Relaxed crystal structures

CaTi2Te5 (P4/mmm), relaxed in r2SCAN:
{"group": "P4/mmm", "cell": {"a": 4.906, "c": 9.687}, "sites": [["Ca", "1a", 0, 0, 0], ["Ti", "2e", 0, 0.5, 0.5], ["Te", "1c", 0.5, 0.5, 0], ["Te", "2g", 0, 0, 0.3255], ["Te", "2h", 0.5, 0.5, 0.3387]]}

CaTi2Te5 (P-1), relaxed in r2SCAN:
{"group": "P-1", "cell": {"a": 6.99, "b": 10.689, "c": 8.292, "alpha": 67.56, "beta": 63.65, "gamma": 69.83}, "sites": [["Ca", "2i", 0.817, 0.8882, 0.4779], ["Ti", "2i", 0.7851, 0.3982, -0.0019], ["Ti", "2i", 0.6015, 0.7877, 0.0108], ["Te", "2i", 0.273, 0.9591, 0.2265], ["Te", "2i", 0.0319, 0.359, 0.216], ["Te", "2i", 0.8355, 0.727, 0.2289], ["Te", "2i", 0.638, 0.1645, 0.2182], ["Te", "2i", 0.4281, 0.5522, 0.2341]]}

CaTi2Te5 (C2/m), relaxed in r2SCAN:
{"group": "C2/m", "cell": {"a": 6.533, "b": 109.868, "c": 6.57, "beta": 89.18}, "sites": [["Ca", "4i", 0.2534, 0, 0.2521], ["Te", "4i", 0.7536, 0, 0.2478], ["Ca", "8j", 0.7572, 0.0292, 0.2454], ["Te", "8j", 0.2568, 0.0285, 0.2541], ["Ca", "8j", 0.2596, 0.0566, 0.2562], ["Te", "8j", 0.769, 0.0587, 0.2391], ["Ti", "4g", 0, 0.0851, 0], ["Te", "8j", 0.3167, 0.0844, 0.2541], ["Ti", "4g", 0, 0.6007, 0], ["Te", "8j", 0.8298, 0.1011, 0.2568], ["Ti", "4g", 0, 0.1194, 0], ["Te", "8j", 0.3323, 0.1189, 0.2552], ["Ti", "4g", 0, 0.636, 0], ["Te", "8j", 0.8315, 0.1362, 0.2573], ["Ti", "4g", 0, 0.1541, 0], ["Te", "8j", 0.3314, 0.1539, 0.256], ["Ti", "4g", 0, 0.671, 0], ["Te", "8j", 0.8314, 0.1712, 0.2566], ["Ti", "4g", 0, 0.189, 0], ["Te", "8j", 0.3313, 0.1889, 0.2561], ["Ti", "4g", 0, 0.706, 0], ["Te", "8j", 0.8314, 0.2062, 0.2563], ["Ti", "4g", 0, 0.224, 0], ["Te", "8j", 0.3314, 0.2238, 0.256], ["Ti", "4g", 0, 0.741, 0], ["Te", "8j", 0.8314, 0.2412, 0.2561]]}

CaTi2Te5 (C2/m), relaxed in r2SCAN:
{"group": "C2/m", "cell": {"a": 6.55, "b": 109.642, "c": 6.591, "beta": 89.18}, "sites": [["Te", "2a", 0, 0, 0], ["Te", "2d", 0, 0.5, 0.5], ["Ca", "2b", 0, 0.5, 0], ["Ca", "2c", 0, 0, 0.5], ["Ca", "4g", 0, 0.0289, 0], ["Ca", "4h", 0, 0.5283, 0.5], ["Te", "4g", 0, 0.5292, 0], ["Te", "4h", 0, 0.0289, 0.5], ["Te", "4g", 0, 0.0589, 0], ["Te", "4h", 0, 0.556, 0.5], ["Ca", "4g", 0, 0.5595, 0], ["Ca", "4h", 0, 0.0574, 0.5], ["Ti", "4g", 0, 0.0856, 0], ["Te", "8j", 0.3159, 0.0841, 0.2537], ["Ti", "4g", 0, 0.6003, 0], ["Te", "8j", 0.8287, 0.1013, 0.258], ["Ti", "4g", 0, 0.1196, 0], ["Te", "8j", 0.3322, 0.1189, 0.2534], ["Ti", "4g", 0, 0.6359, 0], ["Te", "8j", 0.8307, 0.1362, 0.2571], ["Ti", "4g", 0, 0.1543, 0], ["Te", "8j", 0.3309, 0.1539, 0.255], ["Ti", "4g", 0, 0.671, 0], ["Te", "8j", 0.8308, 0.1712, 0.256], ["Ti", "4g", 0, 0.1891, 0], ["Te", "8j", 0.3308, 0.1889, 0.2552], ["Ti", "4g", 0, 0.706, 0], ["Te", "8j", 0.8309, 0.2062, 0.2558], ["Ti", "4g", 0, 0.2241, 0], ["Te", "8j", 0.3309, 0.2239, 0.2554], ["Ti", "4g", 0, 0.741, 0], ["Te", "8j", 0.8309, 0.2412, 0.2556]]}

CaTi2Te5 (Cm), relaxed in r2SCAN:
{"group": "Cm", "cell": {"a": 6.548, "b": 109.78, "c": 6.581, "beta": 89.45}, "sites": [["Te", "2a", 0.85, 0, 0.13], ["Te", "2a", 0.3452, 0, 0.6322], ["Ca", "2a", 0.3499, 0, 0.1321], ["Ca", "2a", 0.8453, 0, 0.63], ["Ca", "4b", 0.8533, 0.0291, 0.1283], ["Ca", "4b", 0.3441, 0.0287, 0.6327], ["Te", "4b", 0.3524, 0.0286, 0.1332], ["Te", "4b", 0.8435, 0.0288, 0.6289], ["Te", "4b", 0.8571, 0.0599, 0.1301], ["Te", "4b", 0.332, 0.0568, 0.6374], ["Ca", "4b", 0.353, 0.0569, 0.1288], ["Ca", "4b", 0.8357, 0.0574, 0.6311], ["Ti", "4b", 0.972, 0.0854, 0.0029], ["Te", "4b", 0.3065, 0.0843, 0.2338], ["Te", "4b", 0.674, 0.0845, 0.7255], ["Ti", "4b", 0.4821, 0.1006, -0.0251], ["Te", "4b", 0.8117, 0.1018, 0.2428], ["Te", "4b", 0.1507, 0.1008, 0.729], ["Ti", "4b", -0.0112, 0.1197, -0.0208], ["Te", "4b", 0.3217, 0.1189, 0.2341], ["Te", "4b", 0.6554, 0.1191, 0.7262], ["Ti", "4b", 0.4892, 0.1361, -0.0198], ["Te", "4b", 0.8217, 0.1364, 0.237], ["Te", "4b", 0.1576, 0.1363, 0.7229], ["Ti", "4b", -0.0096, 0.1543, -0.0197], ["Te", "4b", 0.3221, 0.154, 0.2361], ["Te", "4b", 0.6579, 0.1541, 0.7253], ["Ti", "4b", 0.4906, 0.1711, -0.019], ["Te", "4b", 0.8224, 0.1713, 0.2372], ["Te", "4b", 0.1583, 0.1713, 0.7247], ["Ti", "4b", -0.0093, 0.1892, -0.0188], ["Te", "4b", 0.3225, 0.189, 0.2368], ["Te", "4b", 0.6586, 0.189, 0.7256], ["Ti", "4b", 0.4907, 0.2061, -0.0186], ["Te", "4b", 0.8226, 0.2063, 0.2374], ["Te", "4b", 0.1585, 0.2063, 0.7253], ["Ti", "4b", -0.0094, 0.2241, -0.0185], ["Te", "4b", 0.3227, 0.2239, 0.2372], ["Te", "4b", 0.6586, 0.2239, 0.7257], ["Ti", "4b", 0.4906, 0.241, -0.0185], ["Te", "4b", 0.8227, 0.2412, 0.2373], ["Te", "4b", 0.1585, 0.2412, 0.7256]]}

CaTi2Te5 (Cm), relaxed in r2SCAN:
{"group": "Cm", "cell": {"a": 6.512, "b": 19.118, "c": 40.094, "beta": 83.86}, "sites": [["Te", "2a", 0.667, 0, 0], ["Te", "4b", 0.6745, 0.2005, -0.0116], ["Te", "4b", 0.6788, 0.3967, -0.0102], ["Ti", "2a", 1.0187, 0, 0.0338], ["Ti", "4b", 0.972, 0.2015, 0.0329], ["Ti", "4b", 0.9769, 0.3853, 0.0343], ["Te", "2a", 0.3129, 0, 0.0742], ["Te", "4b", 0.2758, 0.2028, 0.0776], ["Te", "4b", 0.2935, 0.4005, 0.0744], ["Te", "2a", 0.5662, 0, 0.1631], ["Te", "4b", 0.5659, 0.1997, 0.1631], ["Te", "4b", 0.566, 0.4003, 0.163], ["Ti", "2a", 0.8723, 0, 0.2059], ["Ti", "4b", 0.873, 0.2, 0.2057], ["Ti", "4b", 0.8725, 0.4001, 0.2058], ["Te", "2a", 0.1794, 0, 0.2485], ["Te", "4b", 0.1794, 0.2001, 0.2483], ["Te", "4b", 0.1795, 0.3999, 0.2484], ["Te", "2a", 0.4582, 0, 0.3361], ["Te", "4b", 0.4581, 0.2, 0.3361], ["Te", "4b", 0.4581, 0.3999, 0.3361], ["Ti", "2a", 0.7651, 0, 0.3787], ["Ti", "4b", 0.7646, 0.2, 0.3788], ["Ti", "4b", 0.7649, 0.4, 0.3788], ["Te", "2a", 0.0717, 0, 0.4214], ["Te", "4b", 0.0712, 0.1999, 0.4215], ["Te", "4b", 0.0716, 0.4001, 0.4215], ["Te", "2a", 0.3503, 0, 0.5107], ["Te", "4b", 0.3499, 0.1987, 0.5084], ["Te", "4b", 0.3499, 0.4021, 0.5099], ["Ti", "2a", 0.6535, 0, 0.5537], ["Ti", "4b", 0.6595, 0.2004, 0.5504], ["Ti", "4b", 0.6563, 0.3992, 0.5525], ["Te", "2a", -0.0369, 0, 0.5965], ["Te", "4b", -0.0363, 0.2015, 0.5932], ["Te", "4b", -0.0367, 0.3973, 0.5955], ["Ca", "2a", 0.8766, 0, 0.6865], ["Ca", "4b", 0.8763, 0.3343, 0.6865], ["Te", "2a", 0.3748, 0, 0.6874], ["Te", "4b", 0.3742, 0.3335, 0.6879], ["Ca", "2a", 0.3228, 0, 0.7657], ["Ca", "4b", 0.3221, 0.3336, 0.767], ["Te", "2a", 0.8216, 0, 0.7676], ["Te", "4b", 0.8225, 0.3341, 0.7663], ["Ca", "2a", 0.7704, 0, 0.8455], ["Ca", "4b", 0.7723, 0.329, 0.8428], ["Te", "2a", 0.2665, 0, 0.8513], ["Te", "4b", 0.2687, 0.3337, 0.8482], ["Ca", "2a", 0.2092, 0, 0.9288], ["Te", "2a", 0.7132, 0, 0.9299]]}

CaTi2Te5 (P21/m), relaxed in r2SCAN:
{"group": "P2_1/m", "cell": {"a": 18.077, "b": 3.976, "c": 6.566, "beta": 93.71}, "sites": [["Ca", "2e", 0.4526, 0.25, 0.746], ["Ti", "2e", 0.275, 0.25, 0.0163], ["Ti", "2e", 0.091, 0.75, 0.011], ["Te", "2e", 0.4169, 0.25, 0.2437], ["Te", "2e", 0.2213, 0.75, 0.2632], ["Te", "2e", 0.0338, 0.25, 0.2568], ["Te", "2e", 0.8535, 0.75, 0.2346], ["Te", "2e", 0.6771, 0.25, 0.2416]]}

CaTi2Te5 (C2/m), relaxed in r2SCAN:
{"group": "C2/m", "cell": {"a": 6.558, "b": 111.51, "c": 6.462, "beta": 89.59}, "sites": [["Ca", "4i", 0.2497, 0, 0.2499], ["Te", "4i", 0.7497, 0, 0.2501], ["Ca", "8j", 0.7493, 0.0287, 0.2501], ["Te", "8j", 0.2495, 0.0282, 0.2499], ["Ca", "8j", 0.2493, 0.0562, 0.2498], ["Te", "8j", 0.7503, 0.0573, 0.2502], ["Ti", "4h", 0, 0.6013, 0.5], ["Te", "8j", 0.3278, 0.0854, 0.2484], ["Ti", "4g", 0, 0.6021, 0], ["Te", "8j", 0.8435, 0.1027, 0.2494], ["Ti", "4g", 0, 0.1204, 0], ["Te", "8j", 0.3334, 0.1205, 0.2581], ["Ti", "4g", 0, 0.6381, 0], ["Te", "8j", 0.8306, 0.1377, 0.2579], ["Ti", "4g", 0, 0.1548, 0], ["Te", "8j", 0.3325, 0.1552, 0.2588], ["Ti", "4g", 0, 0.6725, 0], ["Te", "8j", 0.8332, 0.1723, 0.2582], ["Ti", "4g", 0, 0.1895, 0], ["Te", "8j", 0.3328, 0.1896, 0.259], ["Ti", "4g", 0, 0.7069, 0], ["Te", "8j", 0.8329, 0.2069, 0.2586], ["Ti", "4g", 0, 0.2241, 0], ["Te", "8j", 0.3328, 0.2241, 0.2586], ["Ti", "4g", 0, 0.7414, 0], ["Te", "8j", 0.8327, 0.2414, 0.2586]]}

CaTi2Te5 (P-1), relaxed in r2SCAN:
{"group": "P-1", "cell": {"a": 6.534, "b": 7.896, "c": 51.707, "alpha": 93.35, "beta": 89.37, "gamma": 64.68}, "sites": [["Ti", "2i", 0.2344, 0.9024, 0.3354], ["Ti", "2i", 0.8188, 0.7658, 0.3044], ["Ti", "2i", 0.3813, 0.6673, 0.2664], ["Ti", "2i", 0.9323, 0.5777, 0.2323], ["Ti", "2i", 0.484, 0.4844, 0.1951], ["Ti", "2i", 0.0317, 0.3988, 0.1609], ["Ti", "2i", 0.5821, 0.3073, 0.124], ["Ti", "2i", 0.1289, 0.2221, 0.0896], ["Ti", "2i", 0.6787, 0.1309, 0.0528], ["Ti", "2i", 0.2252, 0.0456, 0.0184], ["Te", "2i", 0.4831, 0.0888, 0.3243], ["Te", "2i", 0.0335, -0.004, 0.2917], ["Te", "2i", 0.602, 0.8912, 0.2576], ["Te", "2i", 0.1517, 0.8025, 0.2227], ["Te", "2i", 0.7015, 0.7114, 0.1869], ["Te", "2i", 0.2498, 0.6239, 0.1517], ["Te", "2i", 0.799, 0.5342, 0.1158], ["Te", "2i", 0.347, 0.447, 0.0805], ["Te", "2i", 0.8958, 0.3578, 0.0446], ["Te", "2i", 0.4438, 0.2702, 0.0092], ["Te", "2i", 0.0756, 0.6509, 0.3487], ["Te", "2i", 0.5905, 0.563, 0.3144], ["Te", "2i", 0.1584, 0.4502, 0.2766], ["Te", "2i", 0.7113, 0.355, 0.241], ["Te", "2i", 0.2637, 0.2616, 0.2046], ["Te", "2i", 0.8129, 0.1727, 0.1693], ["Te", "2i", 0.3622, 0.0833, 0.1332], ["Te", "2i", 0.9106, -0.0045, 0.0979], ["Te", "2i", 0.4594, 0.9065, 0.062], ["Te", "2i", 0.0075, 0.8188, 0.0267], ["Te", "2i", 0.9388, 0.1979, 0.3718], ["Ca", "2i", 0.404, 0.2381, 0.3797], ["Te", "2i", 0.5738, 0.8471, 0.4038], ["Ca", "2i", 0.0707, 0.8513, 0.405], ["Te", "2i", 0.2807, 0.4664, 0.4318], ["Ca", "2i", 0.7837, 0.4633, 0.4295], ["Te", "2i", 0.9584, 0.0822, 0.4588], ["Ca", "2i", 0.4624, 0.0737, 0.4587], ["Te", "2i", 0.6595, 0.6897, 0.4859], ["Ca", "2i", 0.1572, 0.6941, 0.4867]]}

CaTi2Te5 (Cmcm), relaxed in r2SCAN:
{"group": "Cmcm", "cell": {"a": 3.931, "b": 14.115, "c": 16.721}, "sites": [["Ca", "4c", 0, 0.4637, 0.25], ["Ti", "8f", 0, 0.7061, 0.0965], ["Te", "4c", 0, 0.7866, 0.25], ["Te", "8f", 0, 0.0761, 0.1303], ["Te", "8f", 0, 0.3425, 0.0638]]}

CaTi2Te5 (P-1), relaxed in r2SCAN:
{"group": "P-1", "cell": {"a": 6.537, "b": 7.777, "c": 51.794, "alpha": 92.37, "beta": 89.02, "gamma": 64.58}, "sites": [["Ti", "2i", 0.0477, 0.3062, 0.3257], ["Ti", "2i", 0.8348, 0.7496, 0.303], ["Ti", "2i", 0.3816, 0.6622, 0.2668], ["Ti", "2i", 0.9257, 0.5629, 0.2307], ["Ti", "2i", 0.48, 0.4729, 0.196], ["Ti", "2i", 0.0307, 0.3845, 0.1599], ["Ti", "2i", 0.5797, 0.299, 0.1247], ["Ti", "2i", 0.1287, 0.2128, 0.0888], ["Ti", "2i", 0.6772, 0.128, 0.0535], ["Ti", "2i", 0.2258, 0.0423, 0.0177], ["Te", "2i", 0.4867, 0.0591, 0.3266], ["Te", "2i", 0.0537, -0.0267, 0.2945], ["Te", "2i", 0.603, 0.8822, 0.2577], ["Te", "2i", 0.1492, 0.7889, 0.2223], ["Te", "2i", 0.6979, 0.702, 0.1866], ["Te", "2i", 0.2494, 0.6139, 0.1513], ["Te", "2i", 0.7977, 0.5288, 0.1159], ["Te", "2i", 0.3469, 0.4426, 0.0803], ["Te", "2i", 0.8952, 0.3577, 0.0448], ["Te", "2i", 0.4439, 0.2722, 0.0091], ["Te", "2i", 0.0859, 0.6169, 0.3468], ["Te", "2i", 0.6119, 0.5207, 0.3115], ["Te", "2i", 0.1629, 0.4279, 0.2758], ["Te", "2i", 0.7119, 0.336, 0.2407], ["Te", "2i", 0.2608, 0.245, 0.2046], ["Te", "2i", 0.8114, 0.1566, 0.169], ["Te", "2i", 0.361, 0.0697, 0.1333], ["Te", "2i", 0.9101, 0.9838, 0.0976], ["Te", "2i", 0.4589, 0.8984, 0.0621], ["Te", "2i", 0.0076, 0.8129, 0.0264], ["Te", "2i", 0.9018, 0.2373, 0.3732], ["Ca", "2i", 0.4003, 0.2483, 0.3804], ["Te", "2i", 0.5795, 0.8595, 0.4039], ["Ca", "2i", 0.0813, 0.858, 0.4026], ["Te", "2i", 0.2727, 0.4793, 0.432], ["Ca", "2i", 0.7747, 0.4772, 0.4303], ["Te", "2i", 0.962, 0.0846, 0.4577], ["Ca", "2i", 0.4644, 0.0798, 0.4585], ["Te", "2i", 0.6564, 0.693, 0.4864], ["Ca", "2i", 0.1534, 0.6991, 0.487]]}

CaTi2Te5 (P2/c), relaxed in r2SCAN:
{"group": "P2/c", "cell": {"a": 7.976, "b": 39.596, "c": 6.847, "beta": 110.32}, "sites": [["Ca", "2e", 0, 0.0305, 0.25], ["Ca", "2e", 0, 0.9138, 0.25], ["Ca", "2f", 0.5, 0.0894, 0.25], ["Ca", "2f", 0.5, 0.9683, 0.25], ["Ti", "2e", 0, 0.1426, 0.25], ["Ti", "2e", 0, 0.2406, 0.25], ["Ti", "2e", 0, 0.3358, 0.25], ["Ti", "2e", 0, 0.4305, 0.25], ["Ti", "2e", 0, 0.525, 0.25], ["Ti", "2e", 0, 0.6196, 0.25], ["Ti", "2e", 0, 0.7141, 0.25], ["Ti", "2e", 0, 0.8091, 0.25], ["Te", "4g", 0.2176, 0.1905, 0.5083], ["Te", "4g", 0.2254, 0.1457, 0.0162], ["Te", "4g", 0.2244, 0.2401, 0.0114], ["Te", "4g", 0.2256, 0.3348, 0.0117], ["Te", "4g", 0.2252, 0.2865, 0.5115], ["Te", "4g", 0.2254, 0.3814, 0.5115], ["Te", "4g", 0.2256, 0.4294, 0.0117], ["Te", "4g", 0.2257, 0.476, 0.5118], ["Te", "4g", 0.2414, 0.0912, 0.4941], ["Te", "4g", 0.2544, 0.029, 0.0024]]}
